Relaxed surfaces of LiVN2 (I-42d)

Miller indices refer to the conventional cell with roughly a = 4.6 Å, c = 8.4 Å. A slab's termination, or an adsorbate's site, needn't be the most stable one. Unless it was free, the lattice is the bulk crystal's, which may come from another functional.

A (101) slab (6 Li, 12 N and 6 V atoms), relaxed in r2SCAN with the first 8 atoms held:
24
Lattice="4.633 0 0 -2.3165 4.7847 0 0 0 25.9834" pbc="T T F"
N 1.158 0.227 11.334
V 0 3.663 11.609
N -0.894 2.187 12.116
V 0 0.71 12.623
N 1.158 4.146 12.898
Li 2.317 2.542 13.636
N 0.894 1.065 14.143
Li 0 4.373 14.65
N 1.233 2.429 7.302
V 2.369 1.153 7.578
N -0.771 4.492 8.073
V 0.075 2.972 8.56
N 3.502 1.609 8.821
Li -2.279 4.78 9.587
N 0.926 3.292 10.052
Li 2.322 1.821 10.647
N -1.174 2.809 15.36
V -0.063 1.467 15.683
N 3.667 0.024 16.223
V 2.277 3.287 16.715
N 1.072 1.909 16.982
Li 2.053 0.241 17.415
N -1.483 3.581 18.107
Li -0.074 2.359 18.458

A (100) slab (10 Li, 20 N and 10 V atoms), relaxed in r2SCAN:
40
Lattice="4.633 0 0 0 8.3731 0 0 0 26.1426" pbc="T T F"
Li 2.343 2.356 7.733
Li 0.454 7.51 8.038
N 3.259 7.088 8.545
N 1.213 1.023 8.627
N 3.665 3.432 8.636
N 0.919 5.507 8.724
V 3.984 5.346 9.001
V 0.007 2.154 9.522
V 2.423 8.296 9.526
Li 2.004 4.147 9.762
N 3.54 1.077 10.381
N 0.907 3.016 10.84
N 3.541 5.231 10.919
N 1.563 7.471 10.878
Li 0.057 0.051 11.86
Li 2.368 2 11.882
V 0.054 4.163 11.902
V 2.397 6.321 11.884
N 1.217 5.229 12.737
N 3.779 3.14 13.071
N 3.307 7.326 13.071
N 1.217 1.051 13.405
V 0.054 2.117 14.241
Li 2.368 4.28 14.26
Li 0.057 6.229 14.282
V 2.397 8.332 14.258
N 3.541 1.049 15.224
N 0.907 3.264 15.303
N 1.563 7.182 15.265
N 3.54 5.202 15.761
Li 2.004 2.133 16.381
V 0.007 4.126 16.621
V 2.423 6.357 16.616
V 3.984 0.934 17.141
N 0.919 0.773 17.418
N 3.665 2.848 17.507
N 1.213 5.256 17.515
N 3.259 7.565 17.597
Li 0.454 7.143 18.104
Li 2.343 3.924 18.409

A (101) slab (12 Li, 24 N and 12 V atoms), relaxed in r2SCAN:
48
Lattice="4.633 0 0 0 9.5694 0 0 0 26.7215" pbc="T T F"
N 3.199 8.404 7.517
Li 2.831 0.9 7.615
Li 4.43 6.855 7.908
N 3.504 4.948 8.479
N 1.212 0.315 8.664
V 4.6 3.617 8.775
V 2.323 8.437 8.892
N 3.719 2.194 9.162
N 1.392 6.799 9.221
V 2.283 5.434 9.754
V 0.017 0.686 9.874
N 1.105 4.025 10.027
N 3.534 8.928 10.225
Li 2.284 2.458 10.785
Li 4.621 7.299 10.867
N 3.16 5.832 11.289
N 0.885 1.078 11.4
Li 4.575 4.341 11.827
Li 2.321 9.173 11.894
N 3.421 2.743 12.539
N 1.143 7.562 12.596
V 2.297 6.207 12.825
V 4.59 1.42 12.889
N 1.393 4.728 13.304
N 3.71 9.513 13.418
V 2.274 3.251 13.832
V 4.613 8.034 13.897
N 3.46 6.679 14.125
N 1.104 1.929 14.183
Li 0.005 5.068 14.827
Li 2.259 0.331 14.894
N 3.201 3.594 15.322
N 0.843 8.409 15.432
Li 4.6 2.214 15.936
Li 2.305 6.942 15.854
N 1.217 5.314 16.496
N 3.421 0.647 16.695
V 2.333 3.985 16.847
V 4.6 8.807 16.968
N 3.708 7.442 17.5
N 1.403 2.478 17.56
V 0.007 5.805 17.83
V 2.283 1.055 17.947
N 3.529 4.356 18.057
N 1.188 9.293 18.242
Li 2.113 7.386 18.814
Li 0.514 3.772 19.107
N 0.883 5.837 19.205

A (112) slab (8 Li, 16 N and 8 V atoms), relaxed in r2SCAN with the first 12 atoms held:
32
Lattice="5.316 0 0 0 6.5521 0 0 0 24.8801" pbc="T T F"
Li 1.278 0 10.652
Li 3.936 1.638 10.652
V 1.278 3.276 10.652
V 3.936 4.914 10.652
N 1.208 3.089 12.44
N 3.866 5.101 12.44
N 0.978 0.187 12.735
N 3.636 1.451 12.735
V 4.575 0 13.232
V 1.917 1.638 13.232
Li 4.575 3.276 13.232
Li 1.917 4.914 13.232
N 2.726 5.086 7.507
N 5.156 0.175 7.611
N 2.36 1.458 7.617
V 0.689 1.575 8.026
V 3.344 6.491 8.083
Li 3.018 3.307 8.175
Li 0.869 5.193 8.164
N 0.542 1.853 9.782
N 3.258 6.366 9.932
N 0.358 4.719 10.109
N 2.986 3.44 10.184
N 0.998 4.455 14.683
N 1.612 1.775 15.039
N 4.416 6.432 15.077
Li 2.417 6.53 15.513
N 3.731 3.624 15.613
Li 4.872 1.77 15.652
V 1.941 3.408 15.787
V 5.047 4.8 15.829
N 0.873 4.079 17.058

A (211) slab (24 Li, 48 N and 24 V atoms), relaxed in r2SCAN with the first 36 atoms held:
96
Lattice="8.4374 0 0 0.9334 10.5909 0 0 0 26.6277" pbc="T T F"
N 7.7 1.79 11.166
N 8.167 7.086 11.166
Li 4.219 1.013 11.303
Li 4.685 6.309 11.303
Li 1.272 1.915 11.805
N 5.044 2.897 11.784
Li 1.739 7.21 11.805
N 5.511 8.193 11.784
N 2.243 3.786 11.942
N 2.709 9.081 11.942
V 6.763 2.816 12.308
N 7.443 4.481 12.33
V 7.229 8.111 12.308
N 7.91 9.777 12.33
V 3.816 3.717 12.811
V 4.283 9.013 12.811
N 3.884 0.1 13.177
N 4.351 5.395 13.177
Li 0.869 4.618 13.314
Li 1.336 9.914 13.314
Li 5.893 0.224 13.817
N 1.228 1.207 13.795
Li 6.36 5.52 13.817
N 1.695 6.502 13.795
N 6.864 2.095 13.953
N 7.331 7.391 13.953
V 2.947 1.125 14.32
N 3.627 2.791 14.341
V 3.413 6.421 14.32
N 4.093 8.086 14.341
V 8.437 2.027 14.822
V 8.904 7.322 14.822
N 0.535 3.705 15.189
N 1.002 9 15.189
Li 5.491 2.928 15.325
Li 5.957 8.223 15.325
Li 4.549 8.899 7.467
N 4.458 6.709 7.648
Li 0.333 0.171 7.715
N 4.12 0.64 7.807
N 1.383 1.847 7.833
Li 1.483 3.875 7.858
N 6.94 0.806 7.969
N 1.486 7.016 8.015
V 6.037 6.746 8.213
N 6.466 8.434 8.313
V 6.509 10.482 8.418
V 2.777 1.714 8.701
V 2.934 7.087 8.738
Li 8.188 2.219 9.111
N 3.105 3.493 9.12
Li 8.539 8.054 9.135
N 3.372 8.864 9.107
N 0.435 4.54 9.718
N 6.177 5.666 9.711
N 9.228 9.915 9.717
Li 4.962 3.919 9.789
Li 5.255 8.89 10.008
N 5.449 0.036 10.199
N 2.344 0.866 10.312
V 2.176 4.511 10.274
N 2.883 6.115 10.35
V 2.542 9.862 10.275
V 7.669 5.412 10.711
V 7.117 0.123 10.805
Li 2.532 3.867 15.664
Li 3.048 9.122 15.794
N 6.731 10.111 15.89
N 3.142 0.368 15.975
N 3.51 5.702 15.979
N 6.366 4.685 16.151
N 8.148 1.077 16.31
V 8.463 10.017 16.294
N 8.736 6.4 16.4
V 8.16 4.665 16.49
Li 1.621 1 16.932
V 5.004 5.601 16.936
V 4.606 0.318 17.001
Li 2.141 6.688 17.222
N 2.422 2.843 17.366
N 5.535 7.313 17.36
Li 7.567 7.6 17.636
N 5.138 1.883 17.752
Li 6.363 3.608 18.02
N 8.495 9.451 18.04
N 8.376 3.877 18.106
N 2.834 8.519 18.068
Li 7.282 1.136 18.226
V 3.824 3.067 18.443
N 4.621 4.678 18.381
V 4.574 8.334 18.438
N 5.281 9.852 18.452
V 1.291 2.724 18.708
V 1.624 9.733 18.744
N 0.877 0.897 18.85
N 2.662 3.011 19.781

A (111) slab (14 Li, 28 N and 14 V atoms), relaxed in r2SCAN with the first 22 atoms held:
56
Lattice="6.5521 0 0 -3.276 8.9912 0 0 0 24.8896" pbc="T T F"
V 1.638 2.546 10.538
Li 4.914 2.546 10.538
N 1.451 8.085 10.745
N -1.451 7.948 11.094
Li 0 0 11.301
V 3.276 0 11.301
N 3.463 5.538 11.508
N -0.187 5.402 11.856
V -1.638 6.445 12.063
Li 1.638 6.445 12.063
N 1.451 2.992 12.271
N 5.101 2.856 12.619
V 0 3.899 12.826
Li 3.276 3.899 12.826
N 3.463 0.446 13.033
N 6.365 0.31 13.382
Li 1.638 1.353 13.589
V 4.914 1.353 13.589
N -1.825 6.891 13.796
N 1.825 6.755 14.144
Li 0 7.798 14.352
V 3.276 7.798 14.352
N -0.052 3.507 7.418
N 1.309 0.699 7.786
Li 1.602 4.894 7.784
V -0.899 4.892 7.86
N 5.087 0.12 8.12
V -0.048 1.476 8.176
Li 3.215 1.05 8.297
N 0.183 6.323 8.312
N 3.065 6.562 8.721
V 1.572 7.583 8.923
Li -1.83 7.841 8.865
N 4.85 4.3 9.3
N 1.946 4.064 9.597
V 3.338 5.139 9.795
N 0.143 1.782 9.974
Li 0.238 5.079 10.051
N 3.079 1.487 10.315
N 0.172 4.301 14.561
Li -1.64 5.166 15.19
V 1.599 5.239 15.187
N 1.889 1.519 15.291
N 3.017 4.194 15.254
N 4.714 1.792 15.35
Li 0.022 2.602 15.593
V 3.173 2.497 16.031
N -3.046 8.387 16.123
Li 4.906 0.132 16.445
N -0.144 8.159 16.475
V 1.802 0.349 16.592
N 1.384 5.754 16.87
Li 3.309 6.527 17.058
N -1.421 5.762 17.163
V -0.075 6.617 17.41
N 2.66 1.703 17.548

A (110) slab (8 Li, 16 N and 8 V atoms), relaxed in r2SCAN:
32
Lattice="5.316 0 0 -1.2782 5.16 0 0 0 26.4002" pbc="T T F"
N -0.492 4.225 7.346
V -0.622 2.611 7.462
N 2.971 2.105 7.641
Li 2.505 0.075 7.661
N 0.332 2.036 8.885
V 2.025 2.6 9.081
Li 4.022 5.131 9.093
N 2.081 4.381 9.298
N 2.736 1.792 10.542
Li -0.626 2.574 10.733
V 2.658 0.015 10.756
N -0.343 4.67 10.931
N 2.318 4.675 12.202
V 0.003 0.009 12.382
Li 2.023 2.589 12.371
N 0.076 1.795 12.566
N -0.563 4.375 13.834
Li 2.662 0.009 14.029
V -0.636 2.589 14.018
N 2.957 2.095 14.198
N 0.296 2.09 15.469
V 2.019 2.595 15.644
Li -1.266 5.154 15.667
N 2.097 4.372 15.858
N 2.72 1.801 17.102
V 2.664 0.02 17.319
Li 4.661 2.551 17.307
N -0.307 4.616 17.515
Li 1.866 2.655 18.739
N 2.332 4.685 18.759
V 0.017 0.031 18.938
N 0.147 1.645 19.054

A (114) slab (24 Li, 48 N and 24 V atoms), relaxed in r2SCAN with the first 40 atoms held:
96
Lattice="8.4374 0 0 3.3493 12.0761 0 0 0 25.1436" pbc="T T F"
N 6.631 2.591 10.606
N 4.087 8.629 10.606
Li 4.621 1.947 10.707
V 3.349 4.966 10.707
Li 10.515 7.985 10.707
V 9.243 11.004 10.707
N 4.923 5.832 10.808
N 10.816 11.87 10.808
N 8.16 5.419 11.488
N 5.616 11.457 11.488
V 7.568 1.411 11.589
Li 6.296 4.43 11.589
V 5.024 7.449 11.589
Li 3.752 10.468 11.589
N 0.849 1.932 11.69
N 6.743 7.97 11.69
N 2.815 4.538 12.37
N 8.708 10.576 12.37
V 2.077 0.875 12.471
Li 9.243 3.894 12.471
V 7.971 6.913 12.471
Li 6.699 9.932 12.471
N 3.651 1.741 12.572
N 9.544 7.779 12.572
N 6.888 1.328 13.252
N 4.344 7.366 13.252
Li 5.024 0.339 13.353
V 3.752 3.358 13.353
Li 2.48 6.377 13.353
V 9.645 9.396 13.353
N 5.471 3.88 13.454
N 2.927 9.918 13.454
N 1.542 0.447 14.134
N 7.436 6.485 14.134
V 6.699 2.822 14.235
Li 5.427 5.841 14.235
V 4.155 8.86 14.235
Li 11.32 11.879 14.235
N 8.272 3.688 14.336
N 5.728 9.726 14.336
Li 0.928 0.649 7.619
N 3.5 1.681 7.773
N 3.297 9.574 7.897
N 2.842 0.689 8.089
V 4.104 3.301 8.123
N 5.864 3.54 8.068
Li 5.308 0.558 8.161
N 7.406 0.77 8.163
Li 10.137 8.489 8.179
V 7.197 2.639 8.871
N 8.587 3.649 8.941
N 7.971 6.561 8.943
V 11.096 11.259 8.9
Li 6.167 5.578 9.034
N 6.396 9.862 9.026
V 4.565 9.516 9.07
N 4.345 11.326 9.329
N 9.666 9.809 9.548
N 3.502 3.411 9.733
Li 7.558 8.384 9.748
V 6.332 11.479 9.69
V 8.828 5.421 9.757
N 2.163 5.986 9.936
N 4.65 0.028 9.969
Li 1.601 2.642 9.957
Li 1.26 2.305 14.918
N 3.095 3.295 14.983
Li 7.179 8.381 14.986
N 8.988 9.381 15.027
V 5.791 11.381 15.113
N 7.51 11.865 15.053
V 8.212 5.283 15.225
N 9.927 5.646 15.596
N 10.324 11.653 15.789
Li 4.164 1.669 15.902
N 6.163 2.322 15.935
N 3.584 8.391 15.914
Li 9.629 7.759 16.041
V 8.708 10.928 15.969
V 2.495 4.305 16.289
Li 3.341 10.405 16.554
Li 5.545 4.119 16.683
N 7.284 5.139 16.765
N 5.114 11.564 16.813
V 6.613 0.852 16.981
N 3.87 5.144 16.962
V 4.107 6.988 16.98
N 7.529 8.141 16.993
N 1.711 2.735 17.149
Li 8.104 3.266 17.307
V 6.674 6.809 17.401
Li 5.875 9.311 17.526
N 8.619 12.002 17.538
V 1.277 1.09 17.627
N 8.067 1.174 18.067
N 5.146 7.457 18.241

A (102) slab (28 Li, 56 N and 28 V atoms), relaxed in r2SCAN with the first 46 atoms held:
112
Lattice="9.2661 0 0 0 12.4888 0 0 0 25.4318" pbc="T T F"
N 3.739 1.246 10.564
N 8.372 1.246 10.564
V 0 2.807 10.564
V 4.633 2.807 10.564
Li 0 5.929 10.564
Li 4.633 5.929 10.564
N 3.21 7.49 10.564
N 7.843 7.49 10.564
Li 0 9.051 10.564
Li 4.633 9.051 10.564
V 0 12.173 10.564
V 4.633 12.173 10.564
N 3.475 4.172 10.741
N 8.108 4.172 10.741
N 1.158 2.845 11.939
N 5.791 2.845 11.939
Li 2.317 1.088 12.117
Li 6.95 1.088 12.117
V 2.317 4.21 12.117
V 6.95 4.21 12.117
N 1.423 5.771 12.117
N 6.056 5.771 12.117
V 2.317 7.333 12.117
V 6.95 7.333 12.117
Li 2.317 10.455 12.117
Li 6.95 10.455 12.117
N 0.894 12.016 12.117
N 5.527 12.016 12.117
N 1.158 8.697 12.294
N 5.791 8.697 12.294
N 3.475 7.371 13.492
N 8.108 7.371 13.492
Li 0 2.492 13.67
Li 4.633 2.492 13.67
N 3.21 4.053 13.67
N 7.843 4.053 13.67
Li 0 5.614 13.67
Li 4.633 5.614 13.67
V 0 8.736 13.67
V 4.633 8.736 13.67
N 3.739 10.297 13.67
N 8.372 10.297 13.67
V 0 11.858 13.67
V 4.633 11.858 13.67
N 3.475 0.734 13.847
N 8.108 0.734 13.847
N 5.225 4.753 6.7
N 7.638 2.293 7.137
V 5.122 6.383 7.366
V 9.013 3.308 7.504
N 7.917 7.455 7.491
Li 9.048 9.342 7.543
Li 4.823 12.12 7.526
V 6.36 3.626 7.553
V 9.023 6.075 7.633
N 3.624 7.277 7.558
Li 4.355 9.312 7.645
N 7.841 10.948 7.603
N 3.281 11.009 7.58
Li 9.093 12.386 7.642
N 7.912 4.664 7.984
N 1.094 6.18 8.756
N 1.555 9.034 8.774
N 0.818 2.935 8.881
V 2.372 7.528 8.926
N 6 9.169 8.938
V 2.363 10.78 8.932
N 5.636 3.09 9.025
N 5.737 6.354 8.979
V 6.93 7.72 9.033
V 6.975 10.799 9.001
Li 6.912 1.38 9.088
Li 2.179 4.469 9.124
N 1.121 12.148 9.15
N 5.799 12.206 9.193
Li 2.163 1.325 9.25
Li 6.823 4.937 9.625
N 3.494 10.814 10.387
N 8.149 10.796 10.421
Li 6.798 10.251 14.924
Li 6.839 6.95 14.983
N 5.659 8.545 15.108
N 1.112 11.838 15.064
N 5.749 11.892 15.057
V 2.306 0.777 15.27
V 6.965 0.79 15.286
N 1.412 2.475 15.345
V 2.323 3.94 15.265
V 6.959 3.956 15.269
N 0.785 8.556 15.317
N 6.074 2.477 15.354
N 5.765 5.338 15.368
N 1.193 5.374 15.375
Li 2.377 7.107 15.432
Li 2.373 10.184 15.369
N 3.196 0.593 16.632
N 7.873 0.614 16.646
Li 4.415 2.162 16.592
N 3.544 4.071 16.603
Li 9.038 2.258 16.652
N 8.088 4.175 16.671
V 9.026 8.101 16.721
Li 4.513 11.636 16.673
Li 9.221 11.748 16.705
V 4.771 5.313 16.808
V 0.14 5.37 16.752
V 5.046 8.514 16.783
N 3.997 9.72 16.928
N 4.117 6.869 16.959
N 7.163 8.791 17.225
N 7.996 9.59 17.556
N 0.255 6.859 17.773

A (105) slab (28 Li, 56 N and 28 V atoms), relaxed in r2SCAN with the first 38 atoms held:
112
Lattice="9.2661 0 0 -2.3165 12.316 0 0 0 25.5843" pbc="T T F"
V 0 8.627 11.02
V 4.633 8.627 11.02
N 0.894 5.003 11.217
N 5.527 5.003 11.217
V 0 1.379 11.414
V 4.633 1.379 11.414
N -1.158 9.823 11.701
N 3.475 9.823 11.701
Li 2.317 6.448 11.808
Li 6.95 6.448 11.808
N 3.739 2.824 12.005
N 8.372 2.824 12.005
Li 0 11.517 12.202
Li 4.633 11.517 12.202
N 1.158 8.142 12.309
N 5.791 8.142 12.309
V 0 4.269 12.595
V 4.633 4.269 12.595
N 0.894 0.646 12.792
N 5.527 0.646 12.792
V 2.317 9.338 12.989
V 6.95 9.338 12.989
N 3.475 5.466 13.276
N 8.108 5.466 13.276
Li 2.317 2.091 13.383
Li 6.95 2.091 13.383
N 1.423 10.783 13.58
N 6.056 10.783 13.58
Li 0 7.16 13.776
Li 4.633 7.16 13.776
N 1.158 3.785 13.883
N 5.791 3.785 13.883
V 2.317 12.228 14.17
V 6.95 12.228 14.17
N -1.423 8.605 14.367
N 3.21 8.605 14.367
V 2.317 4.981 14.564
V 6.95 4.981 14.564
Li 8.9 0.029 7.422
N 6.473 10.182 7.494
V -1.052 10.376 7.791
Li 4.057 3.582 7.91
V 7.159 5.122 7.966
N 3.524 8.641 7.973
N -0.797 12.03 8.093
N 7.945 1.477 8.27
N 3.219 1.911 8.327
V 4.778 9.927 8.331
N 3.681 5.489 8.384
Li 1.481 8.985 8.395
Li 4.784 0.799 8.645
N 5.994 4.077 8.607
N -0.519 4.864 8.684
N 6.441 6.499 8.682
N 3.937 11.429 8.676
Li -0.014 2.847 8.761
V 3.117 7.105 8.873
N -0.344 9.463 9.102
V 2.342 0.917 9.3
N 1.365 7.179 9.297
Li 7.168 8.252 9.287
V 7.137 0.623 9.426
V 5.131 5.498 9.515
V 0.204 5.989 9.912
N 5.591 9.475 9.865
N 5.84 1.691 10.172
N 1.13 1.957 10.176
Li 6.998 10.819 10.343
Li 2.642 11.073 10.334
N 3.952 7.047 10.416
Li 6.802 3.398 10.522
N 3.529 0.189 10.589
Li 2.255 3.474 10.737
N -0.912 7.171 10.73
N 8.224 0.098 10.796
N 3.519 1.142 14.784
N 6.019 6.426 14.845
Li -0.085 10.177 14.822
N 8.196 1.175 14.902
Li 4.509 10.156 14.994
N 1.638 6.547 15.143
Li 4.646 2.746 15.206
Li 0.359 2.532 15.253
N 3.508 11.813 15.406
N -1.167 11.75 15.467
N 3.26 4.099 15.715
V 7.165 7.571 15.655
V 2.776 8.106 16.095
V 2.436 0.591 16.152
N -0.952 6.331 16.192
V 7.063 0.524 16.263
Li 4.827 5.339 16.271
N 6.56 4.151 16.507
V 0.785 6.459 16.678
Li 6.964 10.531 16.659
N 1.606 2.136 16.916
N 4.057 7.046 16.918
N 6.451 8.592 16.948
N 3.725 9.474 16.994
Li 2.567 11.114 17.037
V 2.445 3.664 17.245
Li -0.86 4.588 17.173
N 1.337 8.062 17.168
N 5.67 11.889 17.234
N 0.949 12.131 17.343
Li 0.224 0.765 17.511
N 6.121 1.604 17.518
N 1.185 4.928 17.597
V 4.831 8.387 17.636
V 5.853 3.257 17.818
N 4.105 3.44 18.123
Li 4.178 1.329 18.151

A (213) slab (28 Li, 56 N and 28 V atoms), relaxed in r2SCAN with the first 44 atoms held:
112
Lattice="10.3598 0 0 -2.072 10.4281 0 0 0 26.2055" pbc="T T F"
Li 4.144 0.172 11.023
N 5.816 1.462 11.005
Li 3.108 5.386 11.023
N 4.78 6.676 11.005
N 6.497 4.307 11.326
N 5.461 9.521 11.326
V 5.18 3.088 11.439
V 4.144 8.302 11.439
N 8.688 1.797 11.457
N 7.652 7.011 11.457
V 7.252 0.789 11.855
V 6.216 6.003 11.855
N -0.281 4.784 11.968
N -1.317 9.998 11.968
Li 8.288 3.705 12.271
Li 7.252 8.919 12.271
Li 0 1.407 12.687
N 1.672 2.697 12.669
Li -1.036 6.621 12.687
N 0.636 7.911 12.669
N 3.389 0.328 12.99
N 2.353 5.542 12.99
N 4.544 3.032 13.121
V 1.036 4.323 13.103
N 3.508 8.247 13.121
V 0 9.537 13.103
V 3.108 2.024 13.519
V 2.072 7.238 13.519
N 6.97 0.805 13.632
N 5.934 6.019 13.632
Li 4.144 4.94 13.935
Li 3.108 10.154 13.935
N 7.888 3.932 14.332
N 6.852 9.146 14.332
Li 6.216 2.642 14.35
Li 5.18 7.856 14.35
N 9.605 1.563 14.653
N 8.569 6.777 14.653
V 8.288 0.344 14.766
N 0.4 4.267 14.784
V 7.252 5.558 14.766
N -0.636 9.482 14.784
V 9.324 3.259 15.182
V 8.288 8.473 15.182
N 2.627 7.343 7.558
N 1.706 9.882 7.604
Li 8.368 0.309 7.808
N 2.407 3.962 7.853
Li 0.53 8.227 7.925
V 3.214 0.953 8.107
N 4.587 2.028 8.105
Li 9.408 3.716 8.055
Li 5.283 7.098 8.182
N 4.673 9.447 8.166
V 2.563 5.76 8.339
V 3.098 8.902 8.403
N 8.144 2.223 8.639
N 4.316 5.408 8.606
V 3.908 3.634 8.679
N 7.136 7.397 8.716
Li 6.295 1.308 8.924
N 9.928 0.108 9.271
N 9.04 5.328 9.251
Li 6.322 9.067 9.533
N 0.265 3.107 9.643
Li 7.45 4.044 9.553
N -0.647 8.359 9.585
N 2.446 0.701 9.7
V 8.363 7.031 9.721
V 9.353 1.797 9.753
N 1.544 5.845 9.813
V -1.02 9.996 10.109
V 0.082 4.787 10.174
N 2.867 8.762 10.251
N 3.747 3.497 10.447
Li 1.975 2.475 10.611
Li 1.098 7.713 10.604
N 2.874 1.954 15.293
N 1.761 7.289 15.338
Li 1.134 0.969 15.382
Li 0.037 6.202 15.432
N 2.764 10.42 15.684
Li 2.147 3.741 15.842
Li 1.097 9.202 15.845
N 3.643 5.245 16.094
N 5.441 2.747 16.152
N 7.574 0.31 16.439
V 4.297 1.511 16.477
N 6.686 5.595 16.457
V 2.906 6.76 16.609
V 5.211 4.498 16.819
V 3.896 9.961 16.943
N 9.194 3.342 17.033
N 4.038 8.066 17.019
N 7.758 8.69 16.996
Li 6.007 7.415 17.161
Li 6.783 2.006 17.45
Li 9.156 0.143 17.627
Li 8.314 5.216 17.603
N 1.794 2.594 17.85
V -1.134 8.563 17.844
N -0.057 10.041 17.794
N 5.18 0.676 18.004
N -0.71 6.846 18.091
N 1.964 6.18 18.179
V 0.022 3.056 18.294
N 4.971 4.34 18.414
Li 3.022 4.438 18.403
V 1.647 1.07 18.688
N -0.047 1.318 18.96
V 0.543 6.086 19.051
N 0.088 4.415 19.417
